Relaxed structures from a DFT study of interstitial Ti in Al2Ti (Cmmm)

They can include metastable forms and reference structures, such as a clean host or a free molecule. Learned potentials proposed many of the starting structures, and made any amorphous part.

A periodic cell (Al64Ti33), relaxed in r2SCAN:
97
Lattice="-7.8275 0 7.9828 -7.8275 0 -7.9828 7.8275 -12.0748 0" pbc="T T T"
Al -1.958 -9.988 -5.996
Al -3.91 -8.109 -5.984
Al -3.939 -3.975 -5.98
Al -5.881 -2.109 -5.965
Al -7.835 0 -5.989
Ti -3.907 -10.177 -4.005
Ti -0.008 -10.177 -4.005
Ti -5.872 -7.915 -3.997
Ti -1.958 -7.935 -3.991
Al -3.912 -6.041 -3.997
Al -0.004 -6.041 -3.997
Ti -5.871 -4.16 -3.997
Ti -1.958 -4.157 -4.004
Ti -7.836 -1.898 -4.005
Ti -3.818 -1.797 -3.97
Al -9.785 0 -3.991
Al -5.907 0 -3.999
Al -5.874 -9.961 -2.029
Al -1.958 -10.037 -1.979
Al 1.959 -9.961 -2.029
Al -7.808 -8.09 -2.007
Al -3.913 -8.114 -2.016
Al -0.003 -8.114 -2.016
Al -5.871 -6.037 -2.007
Al -1.958 -6.039 -2.003
Al -7.83 -3.961 -2.016
Al -3.935 -3.985 -2.007
Al 0.019 -3.985 -2.007
Al -5.869 -2.114 -2.029
Al -9.785 -2.038 -1.979
Al -11.708 0 -1.976
Al -7.863 0 -1.976
Al -1.958 -2.298 -1.9
Al -4.191 0 -1.919
Ti -7.809 -10.166 0.013
Ti 3.893 -10.167 0.013
Ti -3.991 -10.132 -0.032
Ti 0.076 -10.132 -0.032
Ti -9.785 -7.888 0.02
Ti -5.879 -7.918 -0.004
Ti -1.958 -7.921 -0.03
Ti 1.963 -7.918 -0.004
Al -7.825 -6.028 -0.005
Al -3.918 -6.047 -0.005
Al 0.002 -6.047 -0.004
Ti -9.785 -4.154 -0.029
Ti -5.864 -4.157 -0.004
Ti -1.958 -4.187 0.02
Ti 1.948 -4.157 -0.004
Ti -11.819 -1.943 -0.032
Ti -7.752 -1.943 -0.032
Ti -3.934 -1.908 0.013
Ti 0.019 -1.908 0.013
Al -13.712 0 -0.001
Al -5.858 0 -0.001
Al -1.958 0 -0.011
Ti -9.785 0 0.083
Al -1.958 -9.806 1.879
Al -9.785 -2.269 1.879
Al -11.995 0 1.882
Al -7.575 0 1.881
Al -5.881 -9.966 2.018
Al 1.966 -9.966 2.018
Al -7.833 -8.109 1.999
Al -3.939 -8.099 2.003
Al 0.023 -8.1 2.003
Al -9.785 -6.031 1.994
Al -5.871 -6.038 1.997
Al -1.958 -6.044 1.994
Al 1.956 -6.038 1.997
Al -7.804 -3.976 2.003
Al -3.91 -3.965 1.999
Al -0.006 -3.965 1.999
Al -5.861 -2.109 2.018
Al -1.958 -2.087 1.987
Al -3.908 0 1.993
Al -9.785 0 2.828
Ti -3.818 -10.277 4.013
Ti -0.098 -10.278 4.013
Ti -5.871 -7.915 3.986
Ti -1.958 -7.918 3.979
Al -3.911 -6.034 3.986
Al -0.004 -6.034 3.986
Ti -5.872 -4.16 3.986
Ti -1.958 -4.14 3.992
Ti -3.907 -1.898 3.978
Ti -7.925 -1.797 4.013
Al -5.836 0 3.984
Al -9.785 0 5.134
Al -3.935 -8.09 5.976
Al -5.872 -6.037 5.976
Al -1.958 -6.036 5.98
Al -3.913 -3.961 5.967
Al -5.874 -2.114 5.954
Al -1.958 -9.777 6.083
Al -7.551 0 6.064
Al -3.918 -6.028 7.978

A periodic cell (Al64Ti33), relaxed in r2SCAN:
97
Lattice="-7.8275 0 7.9828 -7.8275 0 -7.9828 7.8275 -12.0748 0" pbc="T T T"
Al -1.963 -9.995 -5.989
Al -3.862 -8.069 -5.989
Al -1.949 -6.051 -5.989
Al -3.971 -4.014 -5.989
Al -5.831 -2.055 -5.989
Al -7.83 -0.001 -5.989
Ti -3.896 -10.168 -3.979
Ti -0.009 -10.177 -4.016
Ti -5.875 -7.906 -3.977
Ti -1.945 -7.936 -3.976
Al -7.83 -6.029 -3.99
Al -3.916 -6.045 -3.988
Al -0.003 -6.047 -3.99
Ti -5.884 -4.157 -3.98
Ti -1.962 -4.186 -3.985
Ti -3.941 -1.955 -3.964
Ti -7.836 -1.899 -4.016
Al -9.783 -0.001 -3.999
Al -5.857 -0.001 -4.034
Al -5.896 -9.969 -1.994
Al -1.935 -9.972 -1.991
Al 1.932 -9.969 -2.001
Al -7.831 -8.122 -2.018
Al -3.915 -8.104 -2.002
Al -0.003 -8.122 -1.978
Al -5.877 -6.038 -1.998
Al -1.956 -6.038 -1.998
Al 1.951 -6.038 -1.998
Al -7.831 -3.954 -1.978
Al -3.915 -3.972 -1.993
Al -0.003 -3.954 -2.018
Al -9.762 -2.105 -1.991
Al -5.896 -2.107 -2.001
Al -1.935 -2.105 -2.005
Al -11.741 -0.001 -1.994
Al -7.831 -0.001 -2.034
Al -3.913 -0.001 -2.002
Al -9.884 -0.001 -0.251
Al -5.791 -0.001 -0.278
Ti -7.836 -10.177 0.02
Ti 3.931 -10.168 -0.017
Ti -3.941 -10.121 -0.031
Ti -9.772 -7.936 -0.019
Ti -5.884 -7.919 -0.015
Ti -1.962 -7.89 -0.01
Ti 1.952 -7.906 -0.019
Al -7.83 -6.047 -0.006
Al -3.916 -6.032 -0.008
Al -0.003 -6.029 -0.006
Al 3.911 -6.045 -0.008
Ti -9.789 -4.186 -0.01
Ti -5.875 -4.17 -0.019
Ti 1.944 -4.157 -0.015
Ti -1.945 -4.141 -0.019
Ti -11.768 -1.955 -0.031
Ti -3.896 -1.908 -0.017
Ti -0.009 -1.899 0.02
Al -13.685 -0.001 0.039
Al -1.956 -0.001 0.004
Ti 0.021 -10.273 0.11
Ti -7.806 -1.804 0.11
Al -5.831 -10.022 1.994
Al -2.087 -9.783 1.994
Al 2.045 -9.756 1.994
Al -7.82 -8.136 1.994
Al -3.971 -8.062 1.994
Al -0.012 -8.098 1.994
Al -5.882 -6.032 1.994
Al -1.949 -6.025 1.994
Al 1.946 -6.044 1.994
Al -7.84 -3.978 1.994
Al -3.862 -4.008 1.994
Al 0.007 -3.94 1.994
Al -9.914 -2.293 1.993
Al -5.782 -2.32 1.994
Al -1.963 -2.081 1.994
Ti -11.657 -0.001 1.994
Al -8.975 -0.001 1.994
Al -6.659 -0.001 1.994
Al -3.901 -0.001 1.994
Ti 0.022 -10.273 3.878
Ti -7.806 -1.804 3.877
Ti -3.941 -10.121 4.018
Ti -5.884 -7.919 4.003
Ti -1.962 -7.89 3.998
Al -3.916 -6.032 3.995
Ti -5.875 -4.17 4.006
Ti -1.945 -4.141 4.006
Ti -3.896 -1.908 4.004
Al -9.884 -0.001 4.238
Al -5.791 -0.001 4.266
Al -1.935 -9.972 5.978
Al -3.915 -8.104 5.989
Al -1.956 -6.038 5.985
Al -3.915 -3.972 5.981
Al -5.896 -2.108 5.988
Al -7.831 -0.001 6.021

A periodic cell (Al64Ti33), relaxed in r2SCAN:
97
Lattice="-7.8275 0 7.9828 -7.8275 0 -7.9828 7.8275 -12.0748 0" pbc="T T T"
Al -1.924 -9.974 -6.006
Al -3.896 -8.124 -6.005
Al -3.896 -3.952 -6.005
Al -5.833 -2.08 -6.007
Al -7.805 0 -6.039
Al -9.843 0 -4.287
Al -5.779 -0.001 -4.3
Ti -3.913 -10.168 -4.014
Ti -5.866 -7.935 -4.024
Ti -1.937 -7.904 -4.024
Al -3.896 -6.044 -4.026
Ti -5.853 -4.189 -4.027
Ti -1.929 -4.158 -4.027
Ti -3.879 -1.951 -3.999
Ti 0 -10.272 -3.876
Ti -7.827 -1.803 -3.875
Al -5.856 -9.991 -2.01
Al -2.013 -9.748 -2.008
Al 2.049 -9.743 -2.019
Al -7.809 -8.115 -2.014
Al -3.946 -8.056 -2.015
Al 0.018 -8.068 -2.014
Al -9.755 -6.041 -2.013
Al -5.864 -6.041 -2.014
Al -1.928 -6.034 -2.013
Al -7.81 -4.007 -2.014
Al -3.845 -4.019 -2.012
Al 0.018 -3.96 -2.014
Al -9.841 -2.327 -2.008
Al -5.778 -2.332 -2.02
Al -1.936 -2.084 -2.018
Al -11.736 0 -2.013
Al -8.974 0 -2.007
Al -6.629 0 -2.02
Al -3.878 0 -2.015
Ti 0.038 -10.273 -0.153
Ti -7.789 -1.802 -0.153
Ti -7.819 -10.175 -0.055
Ti 0.009 -1.9 -0.054
Ti 3.947 -10.17 -0.013
Ti -3.914 -10.124 -0.029
Ti -9.753 -7.935 -0.004
Ti -5.863 -7.917 0
Ti -1.939 -7.887 -0.001
Ti 1.973 -7.903 -0.002
Al -11.723 -6.044 -0.002
Al -7.809 -6.049 -0.007
Al -3.896 -6.031 -0.002
Al 0.018 -6.026 -0.007
Ti -9.766 -4.188 -0.001
Ti -5.854 -4.172 -0.003
Ti 1.964 -4.158 0
Ti -1.926 -4.139 -0.003
Ti -11.742 -1.952 -0.029
Ti -3.88 -1.906 -0.013
Al -13.667 0 0.007
Al -1.937 0 -0.01
Al -9.839 0 0.267
Al -5.777 0 0.265
Al -5.834 -9.995 1.976
Al -1.958 -9.995 1.979
Al 1.959 -9.974 1.979
Al -7.8 -8.147 1.998
Al -3.896 -8.123 1.978
Al 0.008 -8.148 1.957
Al -9.766 -6.046 1.978
Al -5.853 -6.029 1.978
Al -1.938 -6.029 1.978
Al 1.974 -6.046 1.978
Al -3.896 -3.951 1.977
Al -7.819 -3.928 1.957
Al 0.028 -3.928 1.998
Al -9.786 -2.08 1.979
Al -5.868 -2.101 1.979
Al -1.924 -2.101 1.978
Ti -11.722 0 1.977
Al -7.816 0 2.011
Al -3.895 0 1.978
Al -9.78 0 3.947
Ti 0.027 -10.175 4.01
Ti -3.879 -10.125 3.984
Ti -5.852 -7.886 3.955
Ti -1.929 -7.917 3.955
Al -7.81 -6.026 3.963
Al -3.895 -6.03 3.957
Al 0.018 -6.049 3.963
Ti -1.937 -4.171 3.959
Ti -5.866 -4.139 3.959
Ti -7.801 -1.9 4.011
Ti -3.912 -1.907 3.969
Al -5.855 -0.001 3.966
Al -1.936 -9.991 5.965
Al -3.844 -8.055 5.971
Al -5.864 -6.034 5.969
Al -3.946 -4.019 5.967
Al -5.856 -2.084 5.973
Al -7.809 0 5.969

A periodic cell (Al64Ti33), relaxed in r2SCAN:
97
Lattice="-7.8275 0 7.9828 -7.8275 0 -7.9828 7.8275 -12.0748 0" pbc="T T T"
Al 0.008 -12.071 -6.003
Al -1.942 -9.973 -5.981
Al -3.922 -8.12 -5.96
Al -5.883 -2.09 -5.968
Al -2.009 -6.114 -5.932
Al -3.994 -4.018 -5.92
Ti 0.006 -10.114 -4.075
Al -1.96 -12.046 -4.018
Al 1.968 -12.02 -4.021
Ti -3.92 -10.183 -3.982
Ti -5.894 -7.936 -3.969
Ti -1.973 -7.942 -3.963
Al -3.945 -6.072 -3.958
Ti -5.904 -4.189 -3.98
Ti -1.995 -4.211 -3.956
Ti -7.817 -1.859 -3.969
Ti -3.943 -1.853 -3.964
Al -0.002 -6.094 -3.938
Al -0.012 -11.834 -2.185
Al -5.711 -2.134 -2.181
Al 3.941 -12.023 -2.007
Al -5.871 -10.005 -1.993
Al -1.968 -9.968 -2.012
Al 1.989 -9.937 -2.041
Al -7.825 -8.123 -1.999
Al -3.932 -8.129 -1.98
Al 0.001 -8.13 -2
Al -1.961 -6.054 -1.975
Al 1.951 -6.052 -1.991
Al -5.899 -6.03 -1.974
Al -3.899 -3.993 -1.989
Al -0.004 -3.96 -1.988
Al -9.76 -2.083 -1.958
Al -1.965 -2.091 -1.997
Al -11.728 -0.023 -1.993
Al -7.847 -3.898 -1.945
Ti -7.266 -1.38 -0.443
Al 5.892 -12.066 -0.01
Al 2.182 -11.756 0.04
Ti -7.817 -10.182 -0.003
Ti -3.892 -10.213 -0.009
Ti -0.002 -10.164 -0.003
Ti 4.039 -10.08 -0.003
Ti 1.933 -7.954 -0.007
Ti -9.768 -7.915 -0.005
Ti -5.878 -7.917 -0.007
Ti -1.954 -7.936 -0.004
Al 3.841 -6.132 0.01
Al -7.847 -6.008 0.018
Al -3.914 -6.039 0.007
Al -0.006 -6.042 0.002
Ti 1.96 -4.164 0.012
Ti -5.865 -4.132 0.007
Ti -1.961 -4.145 0.005
Ti -11.748 -1.92 0.029
Ti 0.001 -1.894 -0.003
Ti -3.93 -1.847 -0.021
Al -9.725 -0.059 -0.025
Al -13.691 -0.011 -0.009
Ti -10 -4.336 0.067
Ti -8.456 -2.5 0.467
Al -5.934 -2.094 1.944
Al -7.822 -0.067 1.937
Al -3.923 -12.063 1.995
Al 3.956 -12.047 2.004
Al -5.852 -9.979 1.966
Al -1.94 -10.015 1.973
Al 1.972 -9.957 2.026
Al -7.819 -8.098 1.989
Al -3.899 -8.127 1.975
Al -0.01 -8.126 1.997
Al -5.842 -6.054 2
Al 1.922 -6.065 2.01
Al -1.961 -6.034 1.992
Al -0.012 -3.953 2.006
Al -3.922 -3.933 1.987
Al -1.956 -2.072 1.994
Al -7.826 -4.203 2.19
Al -10.02 -2.096 2.26
Al -1.952 -12.057 4.002
Ti -3.887 -10.167 3.971
Ti 0.013 -10.2 3.967
Ti -5.847 -7.922 3.979
Ti -1.951 -7.929 3.974
Al -3.907 -6.039 3.988
Al -0.023 -6.043 4.001
Ti -5.855 -4.168 4.015
Ti -1.964 -4.139 3.997
Ti -7.859 -1.924 3.979
Ti -3.906 -1.888 3.986
Al -5.877 -0.029 3.964
Al -1.922 -9.98 5.96
Al -3.893 -8.105 5.962
Al -1.972 -6.053 5.976
Al -3.934 -3.966 5.972
Al -5.871 -2.092 5.981
Al -7.817 -0.01 5.973

A periodic cell (Al64Ti33), relaxed in r2SCAN:
97
Lattice="-7.8275 0 7.9828 -7.8275 0 -7.9828 7.8275 -12.0748 0" pbc="T T T"
Al -0.019 -12.059 -5.986
Al -1.958 -9.977 -5.981
Al -3.919 -8.131 -5.97
Al -3.884 -3.932 -6.019
Al -1.958 -6.116 -5.926
Al -5.912 -2.091 -5.934
Al 1.956 -12.051 -3.985
Al -1.958 -12.022 -4.025
Ti -3.932 -10.168 -4.006
Ti 0.016 -10.168 -4.006
Ti -1.958 -7.951 -3.959
Ti -5.872 -7.932 -3.985
Al -3.916 -6.05 -3.98
Al 0.001 -6.05 -3.98
Ti -5.871 -4.176 -3.985
Ti -1.958 -4.169 -3.988
Ti -7.785 -1.882 -4.03
Ti -3.957 -1.883 -3.941
Al -9.785 -1.965 -2.316
Al -3.909 -12.061 -1.977
Al -0.006 -12.061 -1.977
Al 3.931 -12.059 -1.984
Al -5.881 -9.99 -2.004
Al -1.958 -10.028 -2.006
Al 1.966 -9.99 -2.004
Al -7.824 -8.131 -2.001
Al -3.914 -8.125 -2.002
Al -0.001 -8.125 -2.002
Al -1.958 -6.052 -1.981
Al -5.864 -6.049 -1.993
Al 1.949 -6.049 -1.993
Al -3.903 -3.976 -1.993
Al -0.013 -3.976 -1.994
Al -7.86 -3.932 -1.951
Al -5.831 -2.091 -2.036
Al -1.958 -2.092 -1.989
Al 5.87 -12.072 0.006
Al -5.963 -11.991 0.006
Al 2.047 -11.991 0.006
Ti -1.958 -11.916 0.006
Ti -7.858 -10.157 0.006
Ti 3.942 -10.157 0.006
Ti -3.993 -10.149 0.006
Ti 0.078 -10.149 0.006
Ti -1.958 -7.978 0.006
Ti -9.785 -7.92 0.006
Ti -5.841 -7.946 0.006
Ti 1.925 -7.946 0.006
Al -7.753 -6.125 0.006
Al -3.898 -6.06 0.006
Al -0.017 -6.06 0.006
Al 3.838 -6.125 0.006
Ti -9.785 -4.556 0.007
Ti -5.845 -4.173 0.006
Ti -1.958 -4.158 0.006
Ti 1.929 -4.173 0.006
Al -9.786 -2.251 0.004
Ti -3.922 -1.887 0.006
Ti 0.006 -1.887 0.006
Ti -12.092 -1.844 0.006
Ti -7.48 -1.844 0.007
Al -3.909 -12.061 1.989
Al -0.007 -12.061 1.989
Al 3.931 -12.059 1.997
Al -5.881 -9.99 2.016
Al -1.958 -10.029 2.019
Al 1.966 -9.99 2.016
Al -7.824 -8.131 2.013
Al -3.914 -8.125 2.014
Al -0.001 -8.125 2.014
Al -1.958 -6.052 1.993
Al -5.864 -6.049 2.006
Al 1.949 -6.049 2.006
Al -3.903 -3.976 2.006
Al -0.012 -3.976 2.006
Al -7.859 -3.933 1.964
Al -5.831 -2.091 2.049
Al -1.958 -2.092 2.001
Al -9.785 -1.966 2.325
Al 1.956 -12.051 3.997
Al -1.958 -12.022 4.037
Ti -3.931 -10.168 4.019
Ti 0.016 -10.168 4.019
Ti -1.958 -7.951 3.971
Ti -5.872 -7.932 3.998
Al -3.916 -6.05 3.992
Al 0.001 -6.05 3.992
Ti -5.871 -4.176 3.998
Ti -1.958 -4.17 4
Ti -7.786 -1.883 4.042
Ti -3.958 -1.882 3.953
Al -1.958 -6.116 5.939
Al -5.912 -2.091 5.947
Al -0.019 -12.059 5.998
Al -1.958 -9.977 5.993
Al -3.919 -8.131 5.982
Al -3.883 -3.932 6.032

A periodic cell (Al64Ti33), relaxed in r2SCAN:
97
Lattice="-7.8275 0 7.9828 -7.8275 0 -7.9828 7.8275 -12.0748 0" pbc="T T T"
Al -1.959 -9.988 -5.973
Al -3.904 -8.104 -5.968
Al -5.865 -6.03 -5.969
Al -1.958 -6.027 -5.981
Al -3.915 -3.954 -5.96
Al -5.882 -2.09 -5.958
Al -7.847 -0.02 -5.977
Ti -3.958 -10.197 -4.021
Ti 0.041 -10.197 -4.021
Ti -5.872 -7.903 -3.977
Ti -1.958 -7.91 -3.974
Al -7.827 -6.029 -3.971
Al -3.917 -6.029 -3.982
Al 0 -6.029 -3.982
Ti -5.872 -4.147 -3.977
Ti -1.958 -4.128 -4.003
Ti -7.812 -1.911 -3.998
Ti -3.932 -1.911 -3.955
Al -9.786 -0.057 -4.016
Al -5.872 -0.028 -3.977
Al -1.959 -10.113 -2.305
Al -5.912 -9.988 -2.027
Al 1.996 -9.988 -2.028
Al -7.84 -8.104 -1.985
Al -9.786 -6.027 -1.972
Al -5.879 -6.03 -1.985
Al -1.958 -5.963 -2.036
Al 1.962 -6.03 -1.985
Al -7.829 -3.954 -1.993
Al -3.919 -3.948 -1.992
Al 0.002 -3.948 -1.992
Al -9.786 -2.05 -1.998
Al -5.862 -2.09 -1.995
Al -1.958 -2.102 -1.981
Al -11.737 -0.018 -1.968
Al -7.835 -0.018 -1.968
Al -3.898 -0.02 -1.976
Al -3.885 -8.146 -1.943
Al -0.033 -8.147 -1.942
Ti -7.822 -10.192 0.015
Ti -4.263 -10.235 0.014
Ti 0.349 -10.235 0.015
Ti 3.905 -10.192 0.015
Al -1.956 -9.828 0.016
Ti -9.786 -7.921 0.015
Ti -5.898 -7.906 0.015
Ti 1.982 -7.906 0.015
Ti -1.959 -7.523 0.014
Al -11.726 -6.019 0.015
Al -7.845 -6.019 0.015
Al -3.991 -5.954 0.015
Al 0.073 -5.954 0.015
Ti -1.959 -4.159 0.015
Ti -9.786 -4.101 0.015
Ti -5.903 -4.133 0.015
Ti 1.986 -4.133 0.015
Ti -11.821 -1.93 0.015
Ti -7.75 -1.93 0.015
Ti -3.886 -1.922 0.015
Ti -0.031 -1.922 0.015
Ti -9.786 -0.163 0.015
Al -13.79 -0.088 0.015
Al -5.781 -0.088 0.015
Al -1.958 -0.007 0.015
Al -7.84 -8.104 2.014
Al -3.884 -8.146 1.972
Al -0.033 -8.147 1.972
Al -5.879 -6.03 2.014
Al -7.829 -3.954 2.023
Al -3.919 -3.948 2.022
Al 0.003 -3.949 2.022
Al -9.786 -2.05 2.027
Al -5.862 -2.09 2.025
Al -1.958 -2.102 2.011
Al -11.737 -0.018 1.998
Al -7.835 -0.018 1.998
Al -3.897 -0.02 2.006
Al -5.912 -9.988 2.057
Al 1.996 -9.988 2.057
Al -1.958 -5.963 2.065
Al -1.959 -10.114 2.336
Ti -5.872 -7.903 4.006
Ti -1.958 -7.909 4.003
Al -3.917 -6.029 4.012
Ti -5.872 -4.147 4.006
Ti -1.958 -4.128 4.033
Ti -7.812 -1.911 4.027
Ti -3.932 -1.911 3.985
Al -9.786 -0.057 4.046
Al -5.872 -0.028 4.006
Ti -3.958 -10.197 4.051
Ti 0.041 -10.197 4.051
Al -1.959 -9.988 6.003
Al -3.904 -8.103 5.998
Al -3.915 -3.954 5.989
Al -5.882 -2.09 5.988
Al -7.847 -0.02 6.007

A periodic cell (Al64Ti33), relaxed in r2SCAN:
97
Lattice="-7.8275 0 7.9828 -7.8275 0 -7.9828 7.8275 -12.0748 0" pbc="T T T"
Al -3.913 -6.031 -7.976
Al -1.977 -9.971 -5.987
Al -3.913 -8.134 -6.009
Al -1.959 -6.044 -5.991
Al -3.913 -3.928 -5.97
Al -5.823 -2.081 -5.994
Al -7.821 0 -5.989
Al -5.933 0 -4.288
Ti -3.913 -10.18 -3.961
Ti -0.029 -10.163 -3.994
Ti -5.865 -7.934 -4.008
Ti -1.962 -7.934 -4.008
Al -3.913 -6.052 -4.007
Ti -5.876 -4.187 -4.013
Ti -1.951 -4.187 -4.013
Ti -7.856 -1.912 -3.994
Al -9.79 0 -3.999
Ti -3.913 -1.824 -3.869
Al -5.879 -9.989 -1.995
Al -1.948 -9.989 -1.995
Al 1.872 -9.746 -2.01
Al -7.778 -8.055 -1.999
Al -3.913 -8.111 -2.001
Al -0.049 -8.055 -2
Al -5.862 -6.039 -2
Al -1.964 -6.039 -2
Al -7.876 -4.02 -2
Al -3.913 -4.001 -2.002
Al 0.05 -4.02 -1.999
Al -5.955 -2.329 -2.01
Al -1.872 -2.328 -2.009
Al -9.775 -2.086 -1.995
Al -11.741 0 -1.995
Al -7.85 0 -1.999
Al -5.09 0 -1.99
Al -2.739 0 -1.99
Ti 3.914 -10.277 -0.122
Ti -3.914 -1.797 -0.122
Ti -7.828 -10.161 -0.007
Ti 0.001 -10.161 -0.007
Ti -3.913 -10.14 -0.047
Ti -9.779 -7.903 0.01
Ti -5.867 -7.917 0.013
Ti -1.959 -7.917 0.014
Ti 1.953 -7.903 0.01
Al -7.827 -6.037 0.01
Al -3.913 -6.043 0.007
Al 0 -6.037 0.01
Ti -9.787 -4.157 0.014
Ti -5.875 -4.171 0.01
Ti -1.952 -4.171 0.01
Ti 1.96 -4.158 0.013
Ti -11.741 -1.934 -0.047
Ti -7.826 -1.913 -0.007
Ti 0 -1.914 -0.007
Al -13.688 0 0.014
Al -9.793 0 0.014
Al -5.936 0 0.292
Al -1.89 0 0.291
Ti -11.741 0 1.944
Al -5.823 -9.994 1.988
Al -2.004 -9.994 1.988
Al 1.977 -9.971 1.996
Al -7.82 -8.129 1.992
Al -3.913 -8.146 2.013
Al -0.007 -8.129 1.993
Al -5.868 -6.03 1.992
Al -1.959 -6.031 1.992
Al 1.96 -6.044 1.992
Al -7.835 -3.946 1.992
Al -3.913 -3.941 1.973
Al 0.008 -3.946 1.992
Al -9.831 -2.08 1.988
Al -5.85 -2.103 1.996
Al -1.977 -2.103 1.996
Al -7.833 0 1.994
Al -3.913 0 2.035
Al -9.722 0 3.696
Ti 0.03 -10.163 3.989
Ti -5.876 -7.888 3.97
Ti -1.951 -7.888 3.97
Al -7.827 -6.037 3.974
Al -3.913 -6.023 3.976
Al 0 -6.037 3.975
Ti -5.865 -4.141 3.975
Ti -1.962 -4.141 3.975
Ti -7.798 -1.912 3.989
Ti -3.913 -1.895 4.021
Al -5.865 0 3.984
Ti -3.914 -10.25 4.114
Al -1.872 -9.746 5.973
Al -3.913 -8.074 5.98
Al -5.862 -6.035 5.983
Al -1.964 -6.035 5.983
Al -3.913 -3.963 5.981
Al -5.879 -2.085 5.988
Al -7.805 0 5.984

A periodic cell (Al64Ti33), relaxed in r2SCAN:
97
Lattice="-7.8275 0 7.9828 -7.8275 0 -7.9828 7.8275 -12.0748 0" pbc="T T T"
Al -3.914 -6.033 -7.971
Al -1.958 -10.005 -5.989
Al -3.907 -8.123 -5.989
Al -1.958 -6.054 -5.989
Al -5.829 -6.018 -5.989
Al -3.908 -3.938 -5.989
Al -5.928 -2.164 -5.989
Al -7.825 -0.009 -5.989
Al 1.927 -12.066 -3.954
Ti -3.903 -10.184 -4.008
Ti -0.014 -10.184 -4.008
Ti -5.853 -7.927 -3.969
Ti -1.959 -7.93 -3.976
Al -7.807 -6.017 -3.971
Al -3.914 -6.033 -4.006
Ti -5.879 -4.153 -3.985
Ti -1.958 -4.129 -4.03
Ti -7.843 -1.909 -3.994
Al -9.786 -0.004 -3.989
Ti -3.977 -1.937 -3.94
Al -3.939 -12.06 -2.012
Al 0.023 -12.06 -2.012
Al 3.888 -12.06 -1.982
Al -5.872 -9.991 -1.997
Al -1.958 -9.978 -1.993
Al 1.955 -9.991 -1.997
Al -7.819 -8.129 -1.991
Al -3.926 -8.129 -2.004
Al 0.009 -8.128 -2.004
Al -9.786 -5.988 -1.954
Al -5.872 -6.038 -1.997
Al -1.958 -5.988 -2.041
Al 1.955 -6.038 -1.997
Al -7.824 -3.968 -2.002
Al -3.92 -3.968 -1.993
Al 0.003 -3.968 -1.993
Al -9.786 -2.153 -2.039
Al -1.958 -2.154 -1.955
Al -5.872 -2.091 -1.997
Al -9.786 -0.172 -0.29
Ti -1.958 -7.806 -0.142
Ti -11.805 -1.937 -0.054
Ti -7.767 -1.937 -0.055
Al -5.901 -12.066 -0.04
Al 1.984 -12.066 -0.04
Ti -7.841 -10.184 0.014
Ti 3.925 -10.184 0.014
Ti -9.786 -7.93 -0.018
Ti -5.891 -7.927 -0.026
Ti 1.975 -7.927 -0.026
Al -7.83 -6.033 0.012
Al -3.937 -6.017 -0.023
Al 0.02 -6.017 -0.023
Ti -5.865 -4.153 -0.009
Ti -1.958 -4.166 0.012
Ti 1.949 -4.153 -0.009
Ti -9.786 -4.129 0.036
Ti -3.901 -1.909 -0.001
Ti -0.015 -1.909 -0.001
Al -1.958 -0.004 -0.006
Ti -3.813 -10.209 0.111
Ti -0.103 -10.209 0.111
Al -1.958 -11.453 1.995
Al -5.884 -9.985 1.994
Al 1.967 -9.985 1.994
Al -1.958 -9.179 1.994
Al -7.837 -8.123 1.994
Al -4.066 -7.988 1.994
Al 0.149 -7.988 1.994
Al -1.958 -6.063 1.994
Al -5.915 -6.018 1.994
Al -3.897 -3.984 1.994
Al -0.02 -3.984 1.994
Al -7.836 -3.938 1.994
Al -5.816 -2.164 1.994
Al -1.958 -2.093 1.994
Ti -9.786 -2.003 1.994
Al -12.071 -0.168 1.994
Al -7.501 -0.168 1.994
Al -3.919 -0.009 1.994
Ti -3.813 -10.209 3.878
Ti -0.103 -10.209 3.878
Al 1.984 -12.066 4.029
Ti -5.891 -7.927 4.014
Al -7.83 -6.033 3.977
Al -3.937 -6.017 4.011
Ti -5.865 -4.153 3.998
Ti -1.958 -4.166 3.976
Ti -7.766 -1.937 4.043
Ti -3.901 -1.909 3.989
Ti -1.958 -7.806 4.13
Al -9.786 -0.172 4.279
Al 0.023 -12.06 6.001
Al -1.958 -9.978 5.981
Al -3.925 -8.129 5.992
Al -3.92 -3.968 5.981
Al -5.872 -2.091 5.986
